Relaxed structures from a DFT study of Co on Al's site in InAl7N8 (Cm)

They can include metastable forms and reference structures, such as a clean host or a free molecule. Learned potentials proposed many of the starting structures, and made any amorphous part.

A periodic cell (Al27CoIn4N32, charge +2, atomic moments summing to 1.8 μB), relaxed in r2SCAN:
64
Lattice="-5.0701 6.3149 5.4776 5.0701 6.3149 -5.4776 -5.1002 6.3149 -5.4806" pbc="T T T"
Al -0.037 11.041 -8.199
N -0.733 9.467 -7.437
Al -2.607 9.449 -7.342
Al -2.526 12.627 -7.299
N -0.595 12.639 -7.296
Al -2.632 15.791 -7.309
In -5.094 6.324 -5.477
N -2.912 6.342 -5.487
In -0.01 9.486 -5.496
N 2.088 9.465 -5.464
In -5.093 12.631 -5.482
N -2.982 12.611 -5.468
N -3.17 15.795 -5.455
N 1.894 6.322 -5.441
N -3.156 9.43 -5.403
Al -0.036 12.638 -5.444
Al -5.121 15.79 -5.437
N -0.776 7.752 -4.473
Co -2.577 7.867 -4.516
Al 2.522 7.89 -4.517
N -5.772 7.992 -4.464
N -5.758 10.937 -4.472
Al -2.525 11.075 -4.477
N -0.657 11.155 -4.457
Al -2.551 14.205 -4.521
N -5.754 14.321 -4.47
N -5.745 17.27 -4.469
N -3.193 4.72 -2.711
N 1.899 4.746 -2.693
Al -0.015 4.754 -2.712
Al -5.143 7.915 -2.725
Al -0.046 7.881 -2.664
N 1.862 7.875 -2.721
N -3.181 7.966 -2.731
Al -5.103 11.027 -2.732
N -3.188 11.051 -2.7
Al -0.004 11.075 -2.714
Al -5.092 14.228 -2.736
N -3.182 14.229 -2.713
N -0.73 6.311 -1.956
N -5.811 9.473 -1.963
Al -7.565 12.637 -1.896
N -0.704 12.633 -1.944
Al -2.508 3.152 -1.825
N -0.578 3.158 -1.807
Al -2.601 6.289 -1.82
Al -2.483 9.529 -1.8
N -0.58 9.485 -1.812
N -5.664 12.63 -1.834
Al -2.605 12.647 -1.816
Al -0.085 3.144 0.043
N -3.158 6.327 0.016
In -5.075 9.458 -0.01
N -2.967 9.489 0.014
Al -5.101 12.583 -0.015
Al -2.541 4.74 0.947
Al -2.531 7.903 0.942
N -5.747 7.784 1.016
Al -7.606 11.011 0.986
Al -2.538 11.057 0.967
N -5.74 11.163 1.013
N -3.166 4.759 2.762
Al -5.088 7.879 2.753
N -3.174 7.875 2.755

A periodic cell (Al27CoIn4N32, charge +2, atomic moments summing to 3.5 μB), relaxed in r2SCAN:
64
Lattice="-5.0701 6.3149 5.4776 5.0701 6.3149 -5.4776 -5.1002 6.3149 -5.4806" pbc="T T T"
Al -0.034 11.039 -8.198
N -0.739 9.468 -7.434
Al -2.623 9.467 -7.342
Al -2.524 12.63 -7.305
N -0.589 12.638 -7.299
Al -2.626 15.795 -7.304
N -2.934 6.346 -5.473
N -3.177 9.464 -5.452
In -0.018 9.486 -5.495
N 2.082 9.463 -5.46
In -5.093 12.63 -5.475
N -2.982 12.626 -5.476
N -3.169 15.8 -5.453
N 1.904 6.323 -5.449
Al -0.038 12.635 -5.443
Al -5.119 15.788 -5.438
Co -2.561 7.88 -4.517
Al 2.529 7.89 -4.518
N -5.762 8.003 -4.47
N -5.766 10.937 -4.469
Al -2.544 11.076 -4.497
N -0.67 11.151 -4.459
Al -2.55 14.208 -4.521
N -5.754 14.322 -4.468
N -5.743 17.267 -4.469
N -0.742 7.737 -4.448
N -3.191 4.718 -2.709
Al -0.012 4.753 -2.716
N 1.9 4.757 -2.712
Al -5.142 7.917 -2.729
N -3.164 7.923 -2.719
Al -0.022 7.878 -2.654
N 1.879 7.881 -2.719
Al -5.107 11.03 -2.728
N -3.192 11.042 -2.711
Al -0.011 11.073 -2.715
Al -5.096 14.228 -2.732
N -3.187 14.229 -2.715
N -0.723 6.31 -1.955
N -5.804 9.472 -1.96
Al -7.572 12.646 -1.888
N -0.711 12.631 -1.949
Al -2.512 3.148 -1.824
N -0.586 3.161 -1.81
Al -2.596 6.281 -1.803
Al -2.488 9.519 -1.808
N -0.582 9.48 -1.813
N -5.669 12.633 -1.822
Al -2.611 12.642 -1.827
In -0.01 0.012 -0.002
Al -0.063 3.158 0.033
N -3.16 6.317 0.028
In -5.074 9.455 -0.007
N -2.963 9.48 0.008
Al -5.089 12.574 -0.004
Al -2.531 7.898 0.945
Al -2.546 4.739 0.96
N -5.746 7.78 1.016
Al -7.602 11.011 0.99
Al -2.537 11.056 0.957
N -5.739 11.158 1.013
N -3.171 4.763 2.775
Al -5.094 7.879 2.755
N -3.179 7.88 2.756

A periodic cell (Al27CoIn4N32, charge +4), relaxed in r2SCAN:
64
Lattice="-5.0701 6.3149 5.4776 5.0701 6.3149 -5.4776 -5.1002 6.3149 -5.4806" pbc="T T T"
Al -0.03 11.036 -8.213
N -0.726 9.468 -7.453
Al -2.595 9.448 -7.371
Al -2.521 12.624 -7.326
N -0.588 12.638 -7.317
Al -2.624 15.79 -7.312
N 1.892 6.318 -5.453
In -0.011 9.504 -5.518
N 2.085 9.472 -5.467
In -5.087 12.62 -5.492
N -2.967 12.616 -5.486
Al -5.102 15.795 -5.457
N -3.156 15.805 -5.461
N -2.95 6.4 -5.411
N -3.136 9.4 -5.417
N -0.793 7.79 -4.474
Co -2.556 7.908 -4.533
Al 2.506 7.891 -4.525
N -5.786 7.999 -4.488
N -5.758 10.933 -4.477
Al -2.52 11.077 -4.487
N -0.653 11.174 -4.467
Al -2.552 14.212 -4.53
N -5.746 14.321 -4.482
N -5.743 17.26 -4.48
Al -5.161 7.896 -2.76
N -3.15 7.908 -2.83
N -3.19 4.703 -2.711
Al 0 4.747 -2.717
N 1.909 4.739 -2.713
Al -0.026 7.887 -2.67
N 1.871 7.88 -2.726
Al -5.099 11.031 -2.737
N -3.184 11.045 -2.72
Al 0.006 11.083 -2.718
Al -5.087 14.229 -2.736
N -3.174 14.221 -2.727
N -0.708 6.309 -1.966
N -5.785 9.461 -1.973
N -0.704 12.637 -1.96
Al -7.565 12.66 -1.887
Al -2.506 3.143 -1.829
N -0.573 3.158 -1.82
Al -2.578 6.245 -1.824
Al -2.459 9.538 -1.838
N -0.567 9.487 -1.823
N -5.665 12.633 -1.83
Al -2.605 12.644 -1.827
Al -0.087 3.143 0.019
Al -5.091 6.327 0
N -3.148 6.32 -0.006
In -5.08 9.461 -0.022
N -2.955 9.475 -0.022
Al -5.093 12.591 -0.022
In -0.027 12.631 -0.014
Al -2.536 7.878 0.933
Al -2.543 4.742 0.954
N -5.738 7.786 1.001
Al -7.614 11.009 1
Al -2.534 11.057 0.951
N -5.739 11.171 1.008
Al -5.086 7.883 2.75
N -3.171 7.875 2.738
N -3.153 4.772 2.779

A periodic cell (Al27CoIn4N32, charge -2, atomic moments summing to 2 μB), relaxed in r2SCAN:
64
Lattice="-5.0701 6.3149 5.4776 5.0701 6.3149 -5.4776 -5.1002 6.3149 -5.4806" pbc="T T T"
Al -0.036 11.037 -8.202
N -0.745 9.472 -7.454
Al -2.645 9.489 -7.324
Al -2.531 12.617 -7.288
N -0.624 12.608 -7.283
Al -2.641 15.791 -7.288
N -3.271 9.639 -5.587
Al -0.042 6.295 -5.454
In -5.004 6.36 -5.47
In -0.08 9.439 -5.465
N 2.081 9.474 -5.483
In -5.076 12.612 -5.477
N -2.974 12.635 -5.451
Al -0.04 12.62 -5.441
Al -5.12 15.797 -5.436
N -3.175 15.766 -5.434
N -0.484 7.732 -4.461
Al 2.494 7.888 -4.525
N -5.784 8.016 -4.463
N -5.787 10.944 -4.461
Al -2.557 10.986 -4.519
N -0.67 11.168 -4.46
Al -2.544 14.204 -4.522
N -5.751 14.314 -4.47
N -5.735 17.28 -4.472
Co -2.531 8.079 -4.355
N 1.892 4.775 -2.755
N -3.192 4.717 -2.714
Al -0.021 4.756 -2.736
Al -5.132 7.912 -2.706
Al -0.016 7.871 -2.726
N 1.917 7.871 -2.681
Al -5.114 11.033 -2.729
N -3.208 11.051 -2.706
Al -0.02 11.066 -2.718
Al -5.106 14.223 -2.723
N -3.19 14.224 -2.715
N -3.293 7.892 -2.494
N -5.833 9.489 -1.952
N -0.713 12.634 -1.951
N -0.726 6.306 -1.945
Al -2.492 9.449 -1.886
Al -2.523 3.158 -1.825
N -0.612 3.156 -1.841
Al -2.622 6.315 -1.807
N -0.557 9.473 -1.799
Al -7.588 12.622 -1.83
N -5.665 12.628 -1.841
Al -2.601 12.625 -1.826
N -8.015 12.535 -0.059
Al -0.031 3.173 0.024
In -5.03 9.458 -0.028
N -2.928 9.487 0.007
N -3.139 12.616 0.005
N -3.162 6.297 0.055
Al -2.53 7.895 0.941
Al -7.607 11.054 0.941
Al -2.511 11.068 0.932
Al -2.558 4.717 0.955
N -5.733 7.785 1.003
N -5.727 11.126 1
N -3.185 4.739 2.75
N -3.178 7.876 2.745
Al -5.093 7.877 2.75

A periodic cell (Al27CoIn4N32, charge -4), relaxed in r2SCAN:
64
Lattice="-5.0701 6.3149 5.4776 5.0701 6.3149 -5.4776 -5.1002 6.3149 -5.4806" pbc="T T T"
Al -0.003 11.05 -8.211
N -0.707 9.491 -7.529
Al -2.623 9.383 -7.262
Al -2.495 12.605 -7.252
N -0.597 12.596 -7.263
N -3.346 9.881 -5.584
N 1.956 9.518 -5.489
In -5.068 12.553 -5.46
In -4.96 6.511 -5.44
In -0.408 9.303 -5.436
Al -5.153 9.418 -5.422
Al -0.007 12.6 -5.435
N -2.97 12.687 -5.423
Al -5.098 15.819 -5.435
N -3.158 15.787 -5.399
Co -2.785 8.008 -5.269
Al 2.175 7.877 -4.492
Al -2.546 11.097 -4.504
Al -2.531 14.231 -4.508
N -5.71 14.306 -4.495
N -5.673 17.326 -4.497
N 0.138 7.658 -4.391
N -5.992 8.033 -4.388
N -5.823 10.919 -4.44
N -0.661 11.166 -4.441
N -3.169 4.72 -2.695
Al 0.02 4.737 -2.707
N 1.933 4.762 -2.742
Al -5.148 7.925 -2.712
Al -5.104 11.032 -2.731
N -3.182 11.036 -2.716
Al 0.015 11.071 -2.707
Al -5.072 14.232 -2.732
N -3.162 14.218 -2.705
Al 0.068 7.851 -2.626
N -3.306 7.917 -2.497
N 1.967 7.887 -2.502
N -0.718 6.295 -1.931
Al -2.502 9.437 -1.869
N -5.793 9.517 -1.905
N -5.618 12.634 -1.854
N -0.685 12.622 -1.947
N -0.631 3.145 -1.828
Al -2.551 3.164 -1.767
Al -2.624 6.344 -1.839
Al -7.662 9.515 -1.764
N -0.564 9.468 -1.811
Al -2.559 12.605 -1.821
Al -7.555 12.766 -1.774
N -3.089 12.501 -0.05
N -3.142 6.294 0.034
In -4.97 9.432 0.003
N -2.873 9.484 0.005
N -7.903 12.456 0.006
Al -5.062 12.546 0.018
Al -2.491 7.88 0.897
Al -2.45 11.062 0.944
Al -2.6 4.696 0.961
N -5.73 7.771 1.001
Al -7.567 11.013 1.005
N -5.689 11.087 1.031
N -3.2 7.889 2.609
N -3.162 4.774 2.794
Al -5.082 7.873 2.759

A periodic cell (Al27CoIn4N32, charge -4, atomic moments summing to 1.6 μB), relaxed in r2SCAN:
64
Lattice="-5.0701 6.3149 5.4776 5.0701 6.3149 -5.4776 -5.1002 6.3149 -5.4806" pbc="T T T"
Al 0.001 11.056 -8.21
N -0.708 9.494 -7.527
Al -2.614 9.463 -7.311
Al 2.501 9.485 -7.255
N -0.592 12.597 -7.252
Al -2.488 12.614 -7.244
N -3.403 9.913 -5.649
N 1.941 9.505 -5.505
In -5.056 12.543 -5.455
In -4.978 6.535 -5.444
In -0.483 9.247 -5.395
Al 0.001 12.595 -5.427
N -2.955 12.683 -5.412
Al -5.078 15.824 -5.432
N -3.136 15.803 -5.392
Co -2.919 8.137 -5.146
Al 2.173 7.872 -4.488
Al -2.535 11.078 -4.52
Al -2.514 14.235 -4.503
N -5.701 14.306 -4.499
N -5.658 17.334 -4.503
N 0.22 7.612 -4.369
N -6.052 8.031 -4.35
N -5.834 10.918 -4.435
N -0.652 11.166 -4.445
N 1.931 4.785 -2.766
N -3.168 4.737 -2.712
Al 0.009 4.739 -2.706
Al -5.154 7.922 -2.713
Al -5.098 11.025 -2.737
N -3.18 11.022 -2.731
Al 0.008 11.06 -2.712
Al -5.071 14.237 -2.736
N -3.166 14.217 -2.712
Al 0.083 7.84 -2.611
N -3.302 7.914 -2.515
N 1.966 7.886 -2.464
N -0.681 12.612 -1.957
N -0.722 6.292 -1.921
Al -2.494 9.429 -1.869
N -5.784 9.517 -1.896
N -5.618 12.634 -1.856
N -0.655 3.149 -1.848
Al -2.625 6.346 -1.829
Al -7.654 9.504 -1.759
N -0.56 9.464 -1.805
Al -2.551 12.599 -1.846
Al -7.548 12.67 -1.823
N -3.07 12.482 -0.082
Al -0.109 3.081 0.047
N -3.134 6.296 0.049
In -4.966 9.432 0.011
N -2.866 9.472 0.014
N -7.894 12.504 -0.047
Al -5.023 12.528 0.012
Al -2.609 4.669 0.943
Al -2.48 7.876 0.92
Al -2.432 11.066 0.926
N -5.707 7.769 1.019
Al -7.565 11.064 0.978
N -5.686 11.095 1.03
N -3.16 7.88 2.677
N -3.164 4.748 2.78
Al -5.069 7.872 2.789

A periodic cell (Al27CoIn4N32, charge -3, atomic moments summing to 1.2 μB), relaxed in r2SCAN:
64
Lattice="-5.0701 6.3149 5.4776 5.0701 6.3149 -5.4776 -5.1002 6.3149 -5.4806" pbc="T T T"
Al -0.009 11.044 -8.205
N -0.742 9.474 -7.488
Al -2.641 9.501 -7.327
Al -2.491 12.626 -7.262
N -0.586 12.605 -7.265
Al -2.591 15.799 -7.261
N -3.251 9.803 -5.609
N 1.965 9.514 -5.508
In -5.059 12.566 -5.468
In -5.008 6.486 -5.423
Al -5.1 9.383 -5.405
In -0.263 9.4 -5.449
N -2.956 12.682 -5.43
Al -5.086 15.811 -5.435
N -3.145 15.781 -5.412
Co -2.912 7.968 -4.79
Al 2.18 7.877 -4.498
N -5.786 10.908 -4.456
Al -2.538 11.082 -4.516
Al -2.522 14.23 -4.506
N -5.713 14.308 -4.482
N -5.683 17.303 -4.486
N 0.045 7.689 -4.424
N -6.041 8.027 -4.391
N -0.658 11.184 -4.436
N 1.92 4.787 -2.765
N -3.173 4.727 -2.714
Al -0.001 4.749 -2.713
Al -5.143 7.921 -2.749
Al -5.092 11.022 -2.739
N -3.18 11.036 -2.722
Al 0.009 11.068 -2.701
Al -5.079 14.224 -2.729
N -3.167 14.223 -2.705
N -3.271 7.926 -2.578
Al 0.036 7.857 -2.642
N 1.931 7.878 -2.533
N -0.726 6.299 -1.934
Al -2.502 9.444 -1.865
N -5.787 9.501 -1.921
N -5.637 12.625 -1.852
N -0.676 12.624 -1.937
N -0.606 3.149 -1.82
Al -2.527 3.169 -1.787
Al -2.623 6.35 -1.848
N -0.569 9.474 -1.804
Al -7.564 12.625 -1.849
Al -2.555 12.611 -1.834
N -7.954 12.472 -0.086
N -3.103 12.514 -0.055
Al -5.071 6.306 0.046
N -3.132 6.311 0.045
In -4.994 9.446 -0.001
N -2.889 9.472 0.015
Al -5.048 12.548 0.007
Al -2.564 4.688 0.931
Al -2.493 7.887 0.939
Al -2.456 11.063 0.926
N -5.709 7.778 1.025
Al -7.581 11.05 0.964
N -5.704 11.113 1.021
N -3.155 7.882 2.732
N -3.159 4.736 2.751
Al -5.07 7.876 2.782

A periodic cell (Al27CoIn4N32, charge -1, atomic moments summing to 2.8 μB), relaxed in r2SCAN:
64
Lattice="-5.0701 6.3149 5.4776 5.0701 6.3149 -5.4776 -5.1002 6.3149 -5.4806" pbc="T T T"
Al -0.036 11.036 -8.201
N -0.741 9.473 -7.445
Al -2.636 9.489 -7.308
Al -2.523 12.632 -7.299
N -0.61 12.62 -7.288
Al -2.632 15.789 -7.299
In -5.055 6.332 -5.48
N 1.925 6.308 -5.462
In -0.029 9.459 -5.48
N 2.1 9.473 -5.477
N -3.219 9.588 -5.516
In -5.091 12.625 -5.483
N -2.984 12.651 -5.468
Al -0.038 6.306 -5.444
Al -5.117 9.484 -5.447
Al -0.039 12.623 -5.439
Al -5.125 15.792 -5.439
N -3.176 15.771 -5.446
N -0.556 7.762 -4.461
Co -2.555 7.91 -4.512
Al 2.525 7.892 -4.526
N -5.76 8.011 -4.463
N -5.77 10.946 -4.462
Al -2.562 11.057 -4.534
N -0.679 11.159 -4.464
Al -2.548 14.211 -4.52
N -5.757 14.318 -4.466
N -5.75 17.266 -4.467
N -3.191 4.72 -2.712
Al -0.021 4.757 -2.726
N 1.892 4.772 -2.729
Al -5.106 7.916 -2.711
Al -0.012 7.871 -2.72
N 1.908 7.877 -2.701
Al -5.106 11.032 -2.726
N -3.19 11.033 -2.713
Al -0.025 11.066 -2.721
Al -5.107 14.225 -2.722
N -3.191 14.226 -2.713
N -3.236 7.919 -2.578
N -0.726 6.312 -1.952
N -5.82 9.483 -1.954
N -0.721 12.63 -1.958
Al -2.511 3.161 -1.825
N -0.595 3.158 -1.826
Al -2.619 6.325 -1.816
Al -2.51 9.466 -1.813
N -0.583 9.471 -1.81
Al -7.589 12.617 -1.838
N -5.664 12.628 -1.829
Al -2.606 12.626 -1.826
N -8.05 12.537 -0.052
N -3.161 6.306 0.049
In -5.062 9.466 -0.011
N -2.956 9.482 0.031
Al -7.617 11.044 0.95
Al -2.543 4.726 0.954
N -5.738 7.782 1.012
Al -2.536 7.894 0.96
N -5.737 11.145 1.01
Al -2.526 11.065 0.953
N -3.184 4.74 2.751
Al -5.092 7.875 2.757
N -3.176 7.878 2.766

A periodic cell (Al27CoIn4N32, charge +1, atomic moments summing to 0.9 μB), relaxed in r2SCAN:
64
Lattice="-5.0701 6.3149 5.4776 5.0701 6.3149 -5.4776 -5.1002 6.3149 -5.4806" pbc="T T T"
Al -0.035 11.038 -8.201
N -0.731 9.469 -7.438
Al -2.61 9.456 -7.328
Al -2.523 12.629 -7.301
N -0.594 12.639 -7.296
Al -2.633 15.793 -7.307
In -5.07 6.324 -5.479
In -0.016 9.475 -5.487
N 2.09 9.467 -5.464
In -5.094 12.63 -5.483
N -2.982 12.619 -5.469
N -3.172 15.794 -5.453
N 1.885 6.323 -5.44
N -3.159 9.451 -5.418
Al -0.038 12.632 -5.441
Al -5.124 15.793 -5.438
N -0.749 7.758 -4.479
Co -2.577 7.869 -4.519
Al 2.527 7.889 -4.52
N -5.767 7.994 -4.463
N -5.759 10.938 -4.471
Al -2.536 11.068 -4.488
N -0.664 11.156 -4.46
Al -2.551 14.206 -4.52
N -5.752 14.321 -4.47
N -5.751 17.271 -4.47
N -3.188 4.723 -2.716
Al -0.014 4.75 -2.718
N 1.9 4.75 -2.698
Al -5.127 7.922 -2.724
Al -0.046 7.882 -2.69
N 1.868 7.876 -2.72
N -3.187 7.955 -2.706
Al -5.104 11.033 -2.73
N -3.189 11.048 -2.702
Al -0.015 11.077 -2.715
Al -5.093 14.226 -2.732
N -3.182 14.232 -2.711
N -0.725 6.311 -1.96
N -5.815 9.477 -1.962
Al -7.565 12.632 -1.879
N -0.716 12.633 -1.943
Al -2.507 3.158 -1.822
N -0.578 3.158 -1.802
Al -2.603 6.304 -1.826
Al -2.494 9.514 -1.807
N -0.584 9.482 -1.814
N -5.662 12.629 -1.835
Al -2.613 12.642 -1.813
Al -0.055 3.148 0.05
N -3.158 6.321 0.021
In -5.072 9.456 -0.01
N -2.963 9.482 0.015
N -7.996 12.636 -0.021
Al -5.128 12.593 0.005
Al -2.53 7.9 0.947
Al -2.539 4.738 0.95
N -5.745 7.778 1.017
Al -7.596 11.027 0.971
N -5.73 11.145 1.015
Al -2.538 11.06 0.961
N -3.175 4.758 2.761
Al -5.092 7.877 2.757
N -3.174 7.874 2.759

A periodic cell (Al27CoIn4N32, charge +1, atomic moments summing to 2.7 μB), relaxed in r2SCAN:
64
Lattice="-5.0701 6.3149 5.4776 5.0701 6.3149 -5.4776 -5.1002 6.3149 -5.4806" pbc="T T T"
Al -0.037 11.042 -8.2
N -0.743 9.473 -7.44
Al -2.63 9.472 -7.318
Al -2.526 12.63 -7.301
N -0.597 12.638 -7.296
Al -2.628 15.792 -7.305
In -5.072 6.336 -5.476
N -3.206 9.493 -5.452
In -0.04 9.465 -5.486
N 2.072 9.464 -5.463
In -5.093 12.626 -5.471
N -2.984 12.633 -5.471
N -3.171 15.793 -5.453
N 1.909 6.322 -5.45
Al -0.041 12.63 -5.441
Al -5.12 15.793 -5.439
N -0.708 7.725 -4.451
Co -2.555 7.879 -4.535
Al 2.53 7.893 -4.52
N -5.763 8.006 -4.467
N -5.775 10.94 -4.464
Al -2.549 11.066 -4.509
N -0.672 11.152 -4.461
Al -2.548 14.21 -4.52
N -5.755 14.325 -4.468
N -5.742 17.276 -4.474
N -3.193 4.721 -2.71
Al -0.018 4.751 -2.716
N 1.896 4.757 -2.71
Al -5.119 7.917 -2.726
N -3.175 7.946 -2.694
Al -0.033 7.861 -2.673
N 1.878 7.878 -2.718
Al -5.105 11.028 -2.728
N -3.189 11.045 -2.71
Al -0.014 11.069 -2.719
Al -5.098 14.231 -2.73
N -3.187 14.229 -2.713
N -5.808 9.472 -1.962
N -0.728 6.302 -1.944
Al -7.566 12.64 -1.883
N -0.705 12.63 -1.944
Al -2.516 3.155 -1.822
N -0.594 3.157 -1.813
Al -2.607 6.305 -1.819
Al -2.489 9.509 -1.808
N -0.578 9.474 -1.815
N -5.658 12.632 -1.825
Al -2.604 12.64 -1.824
Al -0.058 3.165 0.034
N -3.161 6.321 0.026
In -5.07 9.453 -0.009
N -2.959 9.485 0.014
N -7.981 12.622 -0.019
Al -5.094 12.576 0.009
Al -2.533 7.901 0.948
Al -2.553 4.738 0.952
N -5.744 7.778 1.016
Al -7.599 11.02 0.98
N -5.733 11.144 1.014
Al -2.533 11.06 0.961
N -3.174 4.76 2.768
Al -5.093 7.879 2.754
N -3.176 7.882 2.76

A periodic cell (Al27CoIn4N32, charge +1, atomic moments summing to 4.4 μB), relaxed in r2SCAN:
64
Lattice="-5.0701 6.3149 5.4776 5.0701 6.3149 -5.4776 -5.1002 6.3149 -5.4806" pbc="T T T"
Al -0.037 11.034 -8.198
N -0.739 9.468 -7.436
Al -2.623 9.472 -7.332
Al -2.522 12.629 -7.304
N -0.597 12.629 -7.295
Al -2.624 15.79 -7.302
N -2.975 6.307 -5.472
In 5.058 6.319 -5.482
N -3.175 9.495 -5.464
In -0.005 9.49 -5.495
N 2.097 9.469 -5.463
In -5.091 12.629 -5.484
N -2.981 12.631 -5.474
N -3.171 15.791 -5.451
N 1.908 6.318 -5.449
Al -0.038 12.634 -5.441
Al -5.122 15.785 -5.438
N -0.684 7.776 -4.461
Co -2.563 7.892 -4.518
Al 2.533 7.893 -4.519
N -5.758 8.005 -4.467
N -5.758 10.942 -4.467
Al -2.542 11.074 -4.509
N -0.668 11.157 -4.46
Al -2.55 14.208 -4.522
N -5.756 14.317 -4.466
N -5.751 17.259 -4.466
N -3.193 4.714 -2.709
Al -0.017 4.755 -2.72
N 1.896 4.757 -2.716
Al -5.134 7.91 -2.721
N -3.194 7.91 -2.692
Al -0.015 7.881 -2.685
N 1.891 7.878 -2.714
Al -5.106 11.032 -2.725
N -3.191 11.036 -2.713
Al -0.014 11.072 -2.717
Al -5.101 14.226 -2.727
N -3.189 14.225 -2.714
N -0.723 6.316 -1.961
N -5.805 9.474 -1.958
N -0.718 12.631 -1.956
Al -7.583 12.637 -1.858
Al -2.509 3.15 -1.822
N -0.586 3.16 -1.814
Al -2.602 6.29 -1.812
Al -2.493 9.499 -1.814
N -0.581 9.477 -1.814
N -5.672 12.631 -1.817
Al -2.611 12.634 -1.826
Al -0.049 3.16 0.035
N -3.158 6.314 0.029
In -5.075 9.467 -0.005
N -2.964 9.473 0.009
Al -5.098 12.603 0.014
Al -2.537 4.737 0.96
N -5.743 7.784 1.013
Al -2.533 7.893 0.951
Al -7.614 11.025 0.977
Al -2.536 11.052 0.954
N -5.743 11.163 1.012
N -3.172 4.756 2.771
Al -5.093 7.879 2.754
N -3.178 7.877 2.763

A periodic cell (Al27CoIn4N32, charge +3, atomic moments summing to 0.8 μB), relaxed in r2SCAN:
64
Lattice="-5.0701 6.3149 5.4776 5.0701 6.3149 -5.4776 -5.1002 6.3149 -5.4806" pbc="T T T"
Al -0.033 11.036 -8.213
Al -2.595 9.453 -7.373
N -0.727 9.467 -7.447
Al -2.519 12.625 -7.318
N -0.587 12.636 -7.316
Al -2.62 15.79 -7.319
N 1.897 6.321 -5.453
In 0.003 9.505 -5.514
N 2.092 9.47 -5.468
In -5.085 12.626 -5.489
N -2.976 12.613 -5.488
N -3.157 15.803 -5.466
N -2.941 6.394 -5.415
N -3.132 9.403 -5.414
Al -5.109 15.787 -5.449
N -0.787 7.783 -4.472
Co -2.553 7.905 -4.532
Al 2.52 7.893 -4.527
N -5.775 7.993 -4.489
N -5.754 10.933 -4.481
Al -2.517 11.092 -4.486
N -0.651 11.169 -4.466
Al -2.552 14.203 -4.53
N -5.752 14.319 -4.484
N -5.743 17.26 -4.482
Al -5.16 7.898 -2.758
N -3.159 7.912 -2.82
N -3.19 4.704 -2.712
N 1.906 4.743 -2.715
Al -0.002 4.752 -2.714
Al -0.024 7.884 -2.665
N 1.874 7.877 -2.731
Al -5.101 11.03 -2.742
N -3.187 11.045 -2.719
Al 0.005 11.078 -2.72
Al -5.089 14.228 -2.746
N -3.182 14.224 -2.725
N -0.717 6.311 -1.97
N -5.789 9.463 -1.977
N -0.706 12.632 -1.962
Al -7.564 12.659 -1.894
Al -2.504 3.14 -1.83
N -0.574 3.159 -1.82
Al -2.581 6.252 -1.821
Al -2.464 9.538 -1.83
N -0.572 9.485 -1.823
N -5.669 12.632 -1.83
Al -2.606 12.645 -1.832
Al -0.091 3.144 0.024
Al -5.096 6.33 0.007
N -3.151 6.325 0
In -5.076 9.457 -0.026
N -2.964 9.478 -0.02
Al -5.087 12.588 -0.026
In -0.022 12.63 -0.014
Al -2.528 7.892 0.931
Al -2.532 11.053 0.948
Al -2.536 4.744 0.95
N -5.746 7.786 1.005
Al -7.613 11.005 0.998
N -5.741 11.174 1.009
Al -5.087 7.881 2.747
N -3.173 7.879 2.743
N -3.156 4.771 2.776

A periodic cell (Al27CoIn4N32, charge +3, atomic moments summing to 2.7 μB), relaxed in r2SCAN:
64
Lattice="-5.0701 6.3149 5.4776 5.0701 6.3149 -5.4776 -5.1002 6.3149 -5.4806" pbc="T T T"
Al -0.03 11.039 -8.209
Al -2.6 9.45 -7.37
N -0.726 9.462 -7.444
Al -2.519 12.625 -7.315
N -0.582 12.64 -7.309
Al -2.623 15.796 -7.317
N 1.898 6.323 -5.454
N -2.921 6.371 -5.48
In 0.005 9.501 -5.512
N 2.096 9.465 -5.472
N -2.98 12.612 -5.487
Al -0.029 12.639 -5.458
N -3.165 15.797 -5.466
N -3.14 9.423 -5.421
Al -5.115 15.789 -5.447
N -0.792 7.747 -4.48
Co -2.572 7.877 -4.527
Al 2.526 7.887 -4.526
N -5.767 7.993 -4.478
N -5.752 10.939 -4.486
Al -2.525 11.085 -4.482
N -0.657 11.153 -4.465
Al -2.549 14.205 -4.531
N -5.747 14.32 -4.482
N -5.741 17.264 -4.477
N -3.158 7.945 -2.765
N -3.188 4.715 -2.721
N 1.906 4.748 -2.712
Al -0.004 4.754 -2.726
Al -5.153 7.915 -2.741
Al -0.022 7.895 -2.656
N 1.875 7.879 -2.73
Al -5.099 11.031 -2.743
N -3.187 11.049 -2.713
Al 0.002 11.077 -2.721
Al -5.084 14.224 -2.749
N -3.176 14.228 -2.726
N -0.724 6.318 -1.978
N -5.798 9.474 -1.975
N -0.701 12.633 -1.957
Al -7.558 12.641 -1.913
Al -2.503 3.147 -1.836
N -0.569 3.162 -1.817
Al -2.594 6.267 -1.818
Al -2.478 9.54 -1.811
N -0.578 9.488 -1.822
N -5.663 12.632 -1.843
Al -2.604 12.646 -1.83
Al -0.092 3.146 0.029
N -3.152 6.322 0.009
In 0.01 6.318 -0.013
In -5.072 9.455 -0.022
N -2.964 9.482 -0.001
Al -5.087 12.572 -0.038
In -0.012 12.633 -0.01
Al -2.536 4.741 0.945
Al -2.524 7.899 0.931
Al -2.535 11.056 0.949
N -5.745 7.783 1.005
Al -7.606 11.001 0.981
N -5.741 11.168 0.999
Al -5.084 7.879 2.744
N -3.173 7.874 2.743
N -3.16 4.763 2.759
